Relaxed structures: C2/m Ga2O3(100) on Pbam PbZrO3(001)

4 cells of Ga2O3(100) on 1 of PbZrO3(001), with [001] along [100]; the film is strained by +1.3% and −2.9% in the plane and +1.0% along its normal. The learned potential PET-MAD placed the film on the substrate, for up to three pairs of terminations. DFT then relaxed up to 6 Å on each side of the interface, with the rest of the substrate held and the rest of the film rigid, and the same atoms of each slab alone.

The strained slab of C2/m Ga2O3(100) alone (64 Ga and 96 O atoms), relaxed in r2SCAN+rVV10:
160
Lattice="5.8805 0 0 0 11.8044 0 0 0 35.84" pbc="T T F"
O 1.293 1.477 6.909
O 4.626 1.478 6.888
O 1.293 4.429 6.909
O 4.626 4.429 6.888
O 1.293 7.38 6.909
O 4.626 7.38 6.888
O 1.293 10.331 6.909
O 4.626 10.331 6.888
Ga 0.017 0.002 7.167
Ga 0.017 2.953 7.167
Ga 0.017 5.904 7.167
Ga 0.017 8.856 7.167
Ga 2.965 1.477 7.755
Ga 2.965 4.428 7.755
Ga 2.965 7.379 7.755
Ga 2.965 10.33 7.755
O 2.976 0.002 8.855
O 2.976 2.953 8.855
O 2.976 5.904 8.855
O 2.976 8.855 8.855
O 5.87 0.003 9.059
O 5.87 2.954 9.059
O 5.87 5.905 9.059
O 5.87 8.856 9.059
Ga 0.026 1.478 10.118
Ga 0.026 4.43 10.118
Ga 0.026 7.381 10.118
Ga 0.026 10.332 10.118
Ga 2.881 0.002 10.807
Ga 2.881 2.953 10.807
Ga 2.881 5.904 10.807
Ga 2.881 8.855 10.807
O 1.653 1.478 10.946
O 1.653 4.429 10.946
O 1.653 7.38 10.946
O 1.653 10.331 10.946
O 4.276 1.476 11.012
O 4.276 4.427 11.012
O 4.276 7.378 11.012
O 4.276 10.329 11.012
O 3.073 0.011 12.841
O 3.073 2.962 12.841
O 3.073 5.913 12.841
O 3.073 8.864 12.841
O 5.736 2.936 12.928
O 5.736 5.887 12.928
O 5.736 8.838 12.928
O 5.736 11.79 12.928
Ga 4.493 1.461 13.018
Ga 4.493 4.412 13.018
Ga 4.493 7.363 13.018
Ga 4.493 10.314 13.018
Ga 1.471 0.002 13.81
Ga 1.471 2.953 13.81
Ga 1.471 5.904 13.81
Ga 1.471 8.855 13.81
O 1.515 1.477 14.891
O 1.515 4.428 14.891
O 1.515 7.38 14.891
O 1.515 10.331 14.891
O 4.362 1.468 14.954
O 4.362 4.419 14.954
O 4.362 7.37 14.954
O 4.362 10.321 14.954
Ga 4.404 2.944 16.035
Ga 4.404 5.895 16.035
Ga 4.404 8.846 16.035
Ga 4.404 11.797 16.035
Ga 1.383 1.484 16.826
Ga 1.383 4.436 16.826
Ga 1.383 7.387 16.826
Ga 1.383 10.338 16.826
O 0.14 0.009 16.918
O 0.14 2.96 16.918
O 0.14 5.911 16.918
O 0.14 8.862 16.918
O 2.801 2.936 17.002
O 2.801 5.887 17.002
O 2.801 8.838 17.002
O 2.801 11.789 17.002
O 1.597 1.486 18.84
O 1.597 4.437 18.84
O 1.597 7.388 18.84
O 1.597 10.34 18.84
O 4.26 1.461 18.927
O 4.26 4.412 18.927
O 4.26 7.363 18.927
O 4.26 10.314 18.927
Ga 3.017 2.936 19.017
Ga 3.017 5.888 19.017
Ga 3.017 8.839 19.017
Ga 3.017 11.79 19.017
Ga 5.876 1.477 19.809
Ga 5.876 4.428 19.809
Ga 5.876 7.379 19.809
Ga 5.876 10.331 19.809
O 0.039 0.002 20.89
O 0.039 2.953 20.89
O 0.039 5.904 20.89
O 0.039 8.855 20.89
O 2.886 2.943 20.953
O 2.886 5.894 20.953
O 2.886 8.846 20.953
O 2.886 11.797 20.953
Ga 2.928 1.468 22.033
Ga 2.928 4.419 22.033
Ga 2.928 7.37 22.033
Ga 2.928 10.322 22.033
Ga 5.787 0.009 22.825
Ga 5.787 2.96 22.825
Ga 5.787 5.911 22.825
Ga 5.787 8.862 22.825
O 4.545 1.485 22.916
O 4.545 4.436 22.916
O 4.545 7.387 22.916
O 4.545 10.338 22.916
O 1.325 1.46 23.001
O 1.325 4.411 23.001
O 1.325 7.362 23.001
O 1.325 10.313 23.001
O 0.12 2.946 24.829
O 0.12 5.897 24.829
O 0.12 8.848 24.829
O 0.12 11.799 24.829
O 2.745 2.944 24.895
O 2.745 5.895 24.895
O 2.745 8.846 24.895
O 2.745 11.797 24.895
Ga 1.517 1.469 25.045
Ga 1.517 4.42 25.045
Ga 1.517 7.371 25.045
Ga 1.517 10.322 25.045
Ga 4.372 2.944 25.725
Ga 4.372 5.895 25.725
Ga 4.372 8.846 25.725
Ga 4.372 11.797 25.725
O 4.409 1.468 26.784
O 4.409 4.42 26.784
O 4.409 7.371 26.784
O 4.409 10.322 26.784
O 1.421 1.466 26.996
O 1.421 4.417 26.996
O 1.421 7.368 26.996
O 1.421 10.319 26.996
Ga 1.43 2.942 28.098
Ga 1.43 5.893 28.098
Ga 1.43 8.844 28.098
Ga 1.43 11.795 28.098
Ga 4.378 1.468 28.678
Ga 4.378 4.419 28.678
Ga 4.378 7.37 28.678
Ga 4.378 10.321 28.678
O 3.101 2.943 28.948
O 3.101 5.894 28.948
O 3.101 8.846 28.948
O 3.101 11.797 28.948
O 5.648 2.943 28.967
O 5.648 5.894 28.967
O 5.648 8.845 28.967
O 5.648 11.796 28.967

The interface (64 Ga, 168 O, 24 Pb and 24 Zr atoms), relaxed in r2SCAN+rVV10:
280
Lattice="5.8805 0 0 0 11.8044 0 0 0 60.48" pbc="T T F"
Pb 1.123 1.361 6.787
Pb 4.069 4.543 6.795
Pb 1.805 7.257 6.802
Pb 4.75 10.448 6.802
O 4.814 0.945 6.926
O 1.878 4.953 6.926
O 3.997 6.843 6.928
O 1.06 10.867 6.927
O 0.334 2.697 8.607
O 3.272 3.201 8.606
O 2.614 8.608 8.607
O 5.556 9.095 8.602
Zr 4.384 1.483 8.892
Zr 1.443 4.419 8.893
Zr 4.435 7.383 8.892
Zr 1.496 10.324 8.892
O 5.875 5.896 8.96
O 2.944 11.802 8.963
O 2.935 5.903 9.43
O 5.878 11.8 9.432
Pb 1.174 1.439 10.967
O 4.551 1.85 10.955
O 1.608 4.05 10.955
Pb 4.113 4.468 10.968
Pb 1.763 7.347 10.969
O 4.275 7.749 10.954
O 1.337 9.956 10.955
Pb 4.701 10.369 10.969
O 0 0 12.619
O 2.94 5.902 12.619
O 2.94 0 12.826
O 0 5.902 12.826
Zr 4.36 1.469 13.006
Zr 1.42 4.433 13.006
Zr 4.46 7.371 13.006
Zr 1.52 10.335 13.006
O 0.182 2.816 13.272
O 3.122 3.086 13.272
O 2.759 8.718 13.272
O 5.699 8.989 13.272
O 4.705 1.11 15.058
Pb 1.231 1.52 15.058
Pb 4.172 4.382 15.058
O 1.764 4.792 15.058
O 4.116 7.013 15.058
Pb 1.709 7.422 15.058
Pb 4.649 10.284 15.058
O 1.176 10.694 15.058
O 0.182 2.816 16.844
O 3.122 3.086 16.844
O 2.759 8.718 16.844
O 5.699 8.989 16.844
Zr 4.36 1.469 17.109
Zr 1.42 4.433 17.109
Zr 4.46 7.371 17.109
Zr 1.52 10.335 17.109
O 2.94 0 17.289
O 0 5.902 17.289
O 0 0 17.496
O 2.94 5.902 17.496
Pb 1.189 1.45 19.154
O 4.562 1.858 19.154
O 1.622 4.045 19.154
Pb 4.129 4.452 19.154
Pb 1.752 7.352 19.154
O 4.259 7.76 19.154
O 1.319 9.947 19.154
Pb 4.692 10.354 19.154
O 0 0 20.812
O 2.94 5.902 20.812
O 2.94 0 21.019
O 0 5.902 21.019
Zr 4.36 1.469 21.199
Zr 1.42 4.433 21.199
Zr 4.46 7.371 21.199
Zr 1.52 10.335 21.199
O 0.182 2.816 21.465
O 3.122 3.086 21.465
O 2.759 8.718 21.465
O 5.699 8.989 21.465
O 4.705 1.11 23.25
Pb 1.231 1.52 23.25
Pb 4.172 4.382 23.25
O 1.764 4.792 23.25
O 4.116 7.013 23.25
Pb 1.709 7.422 23.25
Pb 4.649 10.284 23.25
O 1.176 10.694 23.25
O 3.117 3.067 24.962
O 2.768 8.739 24.961
O 0.201 2.787 25.182
O 5.692 8.998 25.162
O 2.93 0.007 25.315
Zr 4.372 1.464 25.293
Zr 1.45 4.457 25.301
Zr 4.43 7.355 25.301
Zr 1.508 10.34 25.293
O 5.872 5.893 25.503
O 2.937 5.902 25.698
O 5.867 11.791 25.743
Pb 1.389 1.49 27.329
O 1.735 4.037 27.339
O 4.151 7.755 27.341
Pb 4.508 10.355 27.338
O 4.052 1.656 27.36
O 1.807 10.125 27.357
Pb 4.176 4.484 27.491
Pb 1.709 7.349 27.503
O 5.872 11.798 28.994
O 2.939 5.9 29.144
O 5.876 5.898 29.051
O 0.006 2.902 29.244
Zr 4.435 1.474 29.323
Zr 1.365 4.384 29.317
Zr 4.518 7.43 29.32
O 0.005 8.893 29.26
Zr 1.446 10.341 29.32
O 2.962 2.99 29.724
O 2.922 8.814 29.722
O 2.942 11.801 29.696
O 1.514 4.49 31.533
O 4.359 7.308 31.543
O 4.384 1.471 31.566
O 1.487 10.327 31.555
O 1.693 1.482 31.701
Ga 2.95 2.949 31.681
O 4.176 4.472 31.7
O 1.695 7.322 31.674
Ga 2.913 8.85 31.679
O 4.173 10.316 31.727
Ga 2.934 11.802 31.698
Ga 2.936 5.9 31.881
Ga 0.091 1.473 32.567
Ga 5.8 4.434 32.56
Ga 0.082 7.362 32.555
Ga 5.788 10.323 32.569
O 0.02 2.962 33.617
O 0.016 5.899 33.636
O 0.012 8.833 33.616
O 0.019 11.8 33.63
O 2.919 2.965 33.666
O 2.901 8.833 33.665
O 2.908 11.803 33.667
O 2.911 5.9 33.764
Ga 2.932 1.475 34.731
Ga 2.932 10.324 34.727
Ga 2.939 4.398 34.798
Ga 2.935 7.402 34.799
O 4.541 1.475 35.635
Ga 5.79 2.942 35.553
Ga 5.785 5.9 35.563
Ga 5.789 8.854 35.553
O 4.543 10.322 35.628
Ga 5.782 11.801 35.551
O 1.325 1.475 35.712
O 1.323 4.417 35.73
O 4.556 4.418 35.663
O 1.318 7.377 35.729
O 4.551 7.381 35.665
O 1.328 10.32 35.713
O 0.122 0.006 37.556
O 2.784 2.932 37.643
O 0.122 2.957 37.556
O 0.122 5.909 37.556
O 2.784 5.883 37.643
O 2.784 8.834 37.643
O 0.122 8.86 37.556
O 2.784 11.785 37.643
Ga 1.542 1.456 37.734
Ga 1.542 4.407 37.734
Ga 1.542 7.359 37.734
Ga 1.542 10.31 37.734
Ga 4.401 2.948 38.526
Ga 4.401 5.899 38.526
Ga 4.401 8.85 38.526
Ga 4.401 11.802 38.526
O 4.444 1.473 39.606
O 4.444 4.424 39.606
O 4.444 7.375 39.606
O 4.444 10.326 39.606
O 1.41 1.463 39.669
O 1.41 4.414 39.669
O 1.41 7.365 39.669
O 1.41 10.317 39.669
Ga 1.453 2.939 40.75
Ga 1.453 5.89 40.75
Ga 1.453 8.841 40.75
Ga 1.453 11.793 40.75
Ga 4.312 1.48 41.541
Ga 4.312 4.431 41.541
Ga 4.312 7.382 41.541
Ga 4.312 10.333 41.541
O 3.069 0.005 41.633
O 3.069 2.956 41.633
O 3.069 5.907 41.633
O 3.069 8.858 41.633
O 5.731 2.931 41.717
O 5.731 5.882 41.717
O 5.731 8.833 41.717
O 5.731 11.784 41.717
O 1.308 1.456 43.642
O 4.526 1.482 43.555
O 1.308 4.407 43.642
O 4.526 4.433 43.555
O 1.308 7.359 43.642
O 4.526 7.384 43.555
O 1.308 10.31 43.642
O 4.526 10.335 43.555
Ga 0.066 2.932 43.732
Ga 0.066 5.883 43.732
Ga 0.066 8.834 43.732
Ga 0.066 11.785 43.732
Ga 2.925 1.473 44.524
Ga 2.925 4.424 44.524
Ga 2.925 7.375 44.524
Ga 2.925 10.326 44.524
O 2.968 2.948 45.605
O 2.968 5.899 45.605
O 2.968 8.851 45.605
O 2.968 11.802 45.605
O 5.815 2.939 45.668
O 5.815 5.89 45.668
O 5.815 8.841 45.668
O 5.815 11.792 45.668
Ga 5.857 1.464 46.748
Ga 5.857 4.415 46.748
Ga 5.857 7.366 46.748
Ga 5.857 10.317 46.748
Ga 2.836 0.004 47.54
Ga 2.836 2.955 47.54
Ga 2.836 5.906 47.54
Ga 2.836 8.858 47.54
O 1.593 1.48 47.631
O 1.593 4.431 47.631
O 1.593 7.382 47.631
O 1.593 10.333 47.631
O 4.255 1.456 47.716
O 4.255 4.407 47.716
O 4.255 7.358 47.716
O 4.255 10.309 47.716
O 3.05 2.942 49.545
O 3.05 5.893 49.545
O 3.05 8.844 49.545
O 3.05 11.795 49.545
O 5.674 2.939 49.61
O 5.674 5.89 49.61
O 5.674 8.841 49.61
O 5.674 11.793 49.61
Ga 4.447 1.464 49.76
Ga 4.447 4.415 49.76
Ga 4.447 7.367 49.76
Ga 4.447 10.318 49.76
Ga 1.421 2.94 50.44
Ga 1.421 5.891 50.44
Ga 1.421 8.842 50.44
Ga 1.421 11.793 50.44
O 1.458 1.464 51.499
O 1.458 4.415 51.499
O 1.458 7.366 51.499
O 1.458 10.317 51.499
O 4.35 1.462 51.711
O 4.35 4.413 51.711
O 4.35 7.364 51.711
O 4.35 10.315 51.711
Ga 4.359 2.938 52.813
Ga 4.359 5.889 52.813
Ga 4.359 8.84 52.813
Ga 4.359 11.791 52.813
Ga 1.427 1.463 53.393
Ga 1.427 4.414 53.393
Ga 1.427 7.365 53.393
Ga 1.427 10.317 53.393
O 0.15 2.939 53.663
O 2.697 2.938 53.682
O 0.15 5.89 53.663
O 2.697 5.889 53.682
O 0.15 8.841 53.663
O 2.697 8.84 53.682
O 0.15 11.792 53.663
O 2.697 11.791 53.682

The interface (64 Ga, 168 O, 24 Pb and 24 Zr atoms), relaxed in r2SCAN+rVV10:
280
Lattice="5.8805 0 0 0 11.8044 0 0 0 60.48" pbc="T T F"
O 0.055 2.835 6.636
O 2.994 3.064 6.637
O 2.888 8.742 6.634
O 5.832 8.959 6.624
O 2.938 0.002 6.91
Zr 4.312 1.585 6.937
Zr 1.372 4.317 6.939
O 5.872 5.895 6.916
Zr 4.505 7.492 6.937
Zr 1.564 10.216 6.94
O 2.937 5.903 7.22
O 0.001 11.802 7.22
Pb 1.255 1.322 8.736
Pb 4.201 4.589 8.732
Pb 1.68 7.224 8.744
Pb 4.617 10.495 8.751
O 4.401 1.775 8.877
O 1.453 4.12 8.878
O 4.426 7.681 8.878
O 1.484 10.019 8.879
O 0.002 0 10.475
O 2.937 5.905 10.472
O 5.878 5.901 10.813
O 2.945 11.802 10.811
Zr 4.368 1.481 10.954
Zr 1.427 4.426 10.953
Zr 4.452 7.381 10.953
Zr 1.513 10.328 10.953
O 0.182 2.816 11.21
O 3.122 3.086 11.21
O 2.759 8.718 11.21
O 5.699 8.989 11.21
O 4.705 1.11 12.996
Pb 1.231 1.52 12.996
Pb 4.172 4.382 12.996
O 1.764 4.792 12.996
O 4.116 7.013 12.996
Pb 1.709 7.422 12.996
Pb 4.649 10.284 12.996
O 1.176 10.694 12.996
O 0.182 2.816 14.782
O 3.122 3.086 14.782
O 2.759 8.718 14.782
O 5.699 8.989 14.782
Zr 4.36 1.469 15.047
Zr 1.42 4.433 15.047
Zr 4.46 7.371 15.047
Zr 1.52 10.335 15.047
O 2.94 0 15.228
O 0 5.902 15.228
O 0 0 15.435
O 2.94 5.902 15.435
Pb 1.189 1.45 17.093
O 4.562 1.858 17.093
O 1.622 4.045 17.093
Pb 4.129 4.452 17.093
Pb 1.752 7.352 17.093
O 4.259 7.76 17.093
O 1.319 9.947 17.093
Pb 4.692 10.354 17.093
O 0 0 18.75
O 2.94 5.902 18.75
O 2.94 0 18.958
O 0 5.902 18.958
Zr 4.36 1.469 19.138
Zr 1.42 4.433 19.138
Zr 4.46 7.371 19.138
Zr 1.52 10.335 19.138
O 0.182 2.816 19.403
O 3.122 3.086 19.403
O 2.759 8.718 19.403
O 5.699 8.989 19.403
O 4.705 1.11 21.189
Pb 1.231 1.52 21.189
Pb 4.172 4.382 21.189
O 1.764 4.792 21.189
O 4.116 7.013 21.189
Pb 1.709 7.422 21.189
Pb 4.649 10.284 21.189
O 1.176 10.694 21.189
O 0.182 2.816 22.975
O 3.122 3.086 22.975
O 2.759 8.718 22.975
O 5.699 8.989 22.975
Zr 4.36 1.469 23.24
Zr 1.42 4.433 23.24
Zr 4.46 7.371 23.24
Zr 1.52 10.335 23.24
O 2.94 0 23.421
O 0 5.902 23.421
O 0 0 23.628
O 2.94 5.902 23.628
Pb 4.094 4.47 25.218
Pb 1.145 1.436 25.259
O 4.544 1.815 25.297
O 1.653 4.102 25.28
Pb 1.755 7.43 25.311
O 4.24 7.691 25.322
O 1.345 9.922 25.275
Pb 4.717 10.349 25.328
O 0.093 0.05 26.896
O 3.188 5.673 27.09
O 3.166 11.564 27.248
Zr 1.35 4.39 27.332
O 0.159 6.074 27.254
Zr 4.337 1.471 27.358
Zr 4.459 7.388 27.397
Zr 1.557 10.288 27.364
O 5.59 9.085 27.484
O 0.079 2.823 27.611
O 2.947 2.894 27.583
O 2.595 8.488 27.559
Pb 3.99 4.544 29.132
O 1.791 4.872 29.242
Pb 4.734 10.467 29.235
O 1.075 10.824 29.224
Pb 1.11 1.398 29.404
Pb 1.697 7.186 29.404
O 4.672 1.068 29.473
O 4.121 7.019 29.503
Ga 4.391 1.182 31.623
O 3.147 2.7 31.605
O 5.772 2.668 31.629
Ga 4.36 7.095 31.564
O 2.987 8.584 31.634
O 5.614 8.616 31.634
O 3.052 11.511 31.647
O 3.116 5.577 31.691
O 5.702 5.603 31.655
O 5.638 11.478 31.725
Ga 4.475 4.129 32.006
Ga 4.267 10.022 32.035
Ga 1.527 2.667 32.572
Ga 1.463 5.606 32.557
Ga 1.362 8.568 32.573
Ga 1.421 11.507 32.564
O 1.478 1.187 33.634
O 1.474 4.137 33.645
O 1.435 7.085 33.632
O 1.435 10.038 33.65
O 4.361 1.205 33.704
O 4.34 7.103 33.696
O 4.377 4.132 33.842
O 4.316 10.037 33.866
Ga 4.378 5.669 34.818
Ga 4.377 11.575 34.834
Ga 4.392 2.622 34.853
Ga 4.369 8.51 34.852
Ga 1.364 1.189 35.584
Ga 1.351 4.144 35.59
Ga 1.351 7.089 35.584
Ga 1.342 10.041 35.592
O 0.131 2.659 35.706
O 0.115 5.62 35.693
O 0.112 8.561 35.703
O 0.118 11.529 35.69
O 2.766 2.66 35.77
O 2.76 5.621 35.762
O 2.748 8.555 35.774
O 2.758 11.525 35.77
O 1.556 1.198 37.601
O 1.556 4.149 37.601
O 1.556 7.101 37.601
O 1.556 10.052 37.601
O 4.218 1.173 37.688
O 4.218 4.124 37.688
O 4.218 7.075 37.688
O 4.218 10.026 37.688
Ga 2.976 2.648 37.778
Ga 2.976 5.599 37.778
Ga 2.976 8.55 37.778
Ga 2.976 11.502 37.778
Ga 5.834 1.189 38.571
Ga 5.834 4.14 38.571
Ga 5.834 7.091 38.571
Ga 5.834 10.042 38.571
O 2.844 2.655 39.714
O 5.878 2.665 39.651
O 2.844 5.606 39.714
O 5.878 5.616 39.651
O 2.844 8.558 39.714
O 5.878 8.567 39.651
O 2.844 11.509 39.714
O 5.878 11.518 39.651
Ga 2.886 1.18 40.795
Ga 2.886 4.131 40.795
Ga 2.886 7.082 40.795
Ga 2.886 10.034 40.795
Ga 5.746 2.672 41.586
Ga 5.746 5.623 41.586
Ga 5.746 8.574 41.586
Ga 5.746 11.525 41.586
O 4.503 1.197 41.678
O 4.503 4.148 41.678
O 4.503 7.099 41.678
O 4.503 10.05 41.678
O 1.284 1.172 41.762
O 1.284 4.123 41.762
O 1.284 7.074 41.762
O 1.284 10.025 41.762
O 0.079 2.674 43.6
O 0.079 5.625 43.6
O 0.079 8.576 43.6
O 0.079 11.527 43.6
O 2.742 2.648 43.687
O 2.742 5.599 43.687
O 2.742 8.55 43.687
O 2.742 11.502 43.687
Ga 1.5 1.173 43.777
Ga 1.5 4.124 43.777
Ga 1.5 7.075 43.777
Ga 1.5 10.026 43.777
Ga 4.358 2.665 44.569
Ga 4.358 5.616 44.569
Ga 4.358 8.567 44.569
Ga 4.358 11.518 44.569
O 4.402 1.189 45.65
O 4.402 4.14 45.65
O 4.402 7.091 45.65
O 4.402 10.043 45.65
O 1.368 1.18 45.713
O 1.368 4.131 45.713
O 1.368 7.082 45.713
O 1.368 10.033 45.713
Ga 1.411 2.656 46.793
Ga 1.411 5.607 46.793
Ga 1.411 8.558 46.793
Ga 1.411 11.509 46.793
Ga 4.27 1.196 47.585
Ga 4.27 4.147 47.585
Ga 4.27 7.098 47.585
Ga 4.27 10.05 47.585
O 3.027 2.672 47.676
O 3.027 5.623 47.676
O 3.027 8.574 47.676
O 3.027 11.526 47.676
O 5.689 2.648 47.761
O 5.689 5.599 47.761
O 5.689 8.55 47.761
O 5.689 11.501 47.761
O 4.483 1.183 49.59
O 4.483 4.134 49.59
O 4.483 7.085 49.59
O 4.483 10.036 49.59
O 1.228 1.18 49.655
O 1.228 4.131 49.655
O 1.228 7.082 49.655
O 1.228 10.034 49.655
Ga 0 2.656 49.805
Ga 0 5.607 49.805
Ga 0 8.559 49.805
Ga 0 11.51 49.805
Ga 2.854 1.181 50.485
Ga 2.854 4.132 50.485
Ga 2.854 7.083 50.485
Ga 2.854 10.034 50.485
O 2.892 2.656 51.544
O 2.892 5.607 51.544
O 2.892 8.558 51.544
O 2.892 11.509 51.544
O 5.784 2.654 51.756
O 5.784 5.605 51.756
O 5.784 8.556 51.756
O 5.784 11.507 51.756
Ga 5.793 1.179 52.858
Ga 5.793 4.13 52.858
Ga 5.793 7.081 52.858
Ga 5.793 10.032 52.858
Ga 2.86 2.655 53.438
Ga 2.86 5.606 53.438
Ga 2.86 8.558 53.438
Ga 2.86 11.509 53.438
O 1.584 1.18 53.708
O 4.131 1.179 53.727
O 1.584 4.131 53.708
O 4.131 4.13 53.727
O 1.584 7.082 53.708
O 4.131 7.081 53.727
O 1.584 10.033 53.708
O 4.131 10.032 53.727
